Relaxed structures: Al0.6875Ga0.3125P0.625Sb0.375/GaAs on GaAs0.75P0.25(001)

Each layer is strained to the substrate's lattice, and an alloy is one quasirandom cell.

Bulk Al0.6875Ga0.3125P0.625Sb0.375, strained in its (001) plane (11 Al, 5 Ga, 10 P and 6 Sb atoms), relaxed in r2SCAN+rVV10:
32
Lattice="7.9154 0 0 0 7.9154 0 0 0 11.6195" pbc="T T T"
Al 4.083 0.008 0.522
Al 4.085 3.95 0.524
Al 7.753 0.181 0.683
Al 7.756 3.781 0.682
Sb 2.01 0.065 2.094
P 5.867 0.061 2.094
Sb 2.014 3.898 2.098
P 5.87 3.9 2.095
Al 5.92 5.94 3.362
Ga 5.804 1.979 3.56
Al 1.959 5.942 3.645
Al 2.176 1.979 3.821
P 4.049 1.983 5.188
Sb 7.881 1.976 5.164
Sb 4.021 5.932 5.154
Sb 7.825 5.939 5.175
Ga 3.994 0.13 6.652
Al 3.984 3.812 6.671
Ga 7.895 0.006 6.816
Ga 7.89 3.951 6.81
P 2.035 0.042 8.063
P 5.892 0.039 8.074
P 2.024 3.911 8.066
P 5.892 3.915 8.074
Al 2.141 5.936 9.35
Ga 5.813 5.937 9.312
Al 5.922 1.978 9.439
Al 1.989 1.976 9.484
P 3.993 1.979 10.805
P 7.87 1.979 10.79
P 4.007 5.936 10.809
Sb 7.892 5.94 10.836

A superlattice of the two layers (18 Al, 24 As, 30 Ga, 13 P and 11 Sb atoms), relaxed in r2SCAN:
96
Lattice="7.9154 0 0 0 7.9154 0 0 0 34.5152" pbc="T T T"
Al 4.099 0.005 0.643
Al 4.101 3.955 0.646
Al 7.749 0.043 0.686
Al 7.752 3.918 0.69
Sb 1.986 0.047 2.129
Sb 1.99 3.918 2.135
P 5.904 0.037 2.153
P 5.906 3.925 2.157
Al 5.922 5.941 3.428
Ga 5.852 1.979 3.582
Al 1.963 5.943 3.693
Al 2.16 1.979 3.826
P 4.055 1.983 5.166
Sb 7.897 1.976 5.198
Sb 4.02 5.932 5.191
Sb 7.832 5.94 5.212
Ga 3.997 0.143 6.65
Al 3.987 3.799 6.668
Ga 7.901 0.007 6.833
Ga 7.896 3.95 6.827
P 2.042 0.045 8.057
P 5.892 0.042 8.067
P 2.032 3.907 8.06
P 5.891 3.911 8.066
Al 2.145 5.935 9.324
Ga 5.816 5.936 9.29
Al 5.921 1.977 9.419
Al 1.992 1.975 9.463
P 7.873 1.976 10.749
P 3.991 1.978 10.768
P 4.007 5.935 10.771
Sb 7.899 5.939 10.803
Al 4.078 0.006 12.086
Al 4.079 3.949 12.086
Al 7.758 3.774 12.249
Al 7.756 0.184 12.254
P 5.862 0.063 13.637
P 5.864 3.894 13.636
Sb 2.015 0.068 13.655
Sb 2.015 3.891 13.654
Al 5.916 5.936 14.874
Ga 5.789 1.979 15.093
Al 1.944 5.937 15.182
Al 2.192 1.98 15.377
P 4.06 1.979 16.745
Sb 7.87 1.979 16.662
Sb 4.023 5.936 16.657
Sb 7.8 5.936 16.68
Ga 4.004 0.105 18.173
Ga 4.004 3.852 18.173
Ga 7.869 0.011 18.289
Ga 7.869 3.946 18.289
As 2.006 0.023 19.595
As 2.006 3.935 19.595
As 5.906 0.024 19.687
As 5.906 3.935 19.687
Ga 1.979 1.979 21.045
Ga 2.011 5.937 21
Ga 5.93 1.979 21.11
Ga 5.905 5.937 21.059
As 0.013 5.937 22.42
As 0.012 1.979 22.477
As 3.939 1.979 22.487
As 3.943 5.937 22.478
Ga 0.005 3.971 23.866
Ga 3.95 3.96 23.887
Ga 0.005 7.903 23.866
Ga 3.95 7.914 23.887
As 1.972 3.962 25.29
As 5.94 3.962 25.288
As 1.972 7.912 25.29
As 5.939 7.912 25.288
Ga 1.975 1.979 26.693
Ga 5.937 1.979 26.705
Ga 1.974 5.937 26.696
Ga 5.936 5.937 26.707
As 0.009 1.98 28.113
As 3.945 1.98 28.117
As 0.008 5.937 28.112
As 3.944 5.938 28.108
Ga 0.015 0 29.521
Ga 0.015 3.96 29.521
Ga 3.935 3.966 29.527
Ga 3.936 7.909 29.527
As 5.937 3.967 30.894
As 5.937 7.908 30.895
As 1.97 3.967 30.979
As 1.97 7.908 30.979
Ga 5.929 1.981 32.273
Ga 5.953 5.937 32.307
Ga 1.976 1.98 32.392
Ga 1.959 5.937 32.426
As 4.011 1.981 33.746
As 7.85 1.982 33.744
As 4.015 5.937 33.759
As 7.852 5.938 33.825
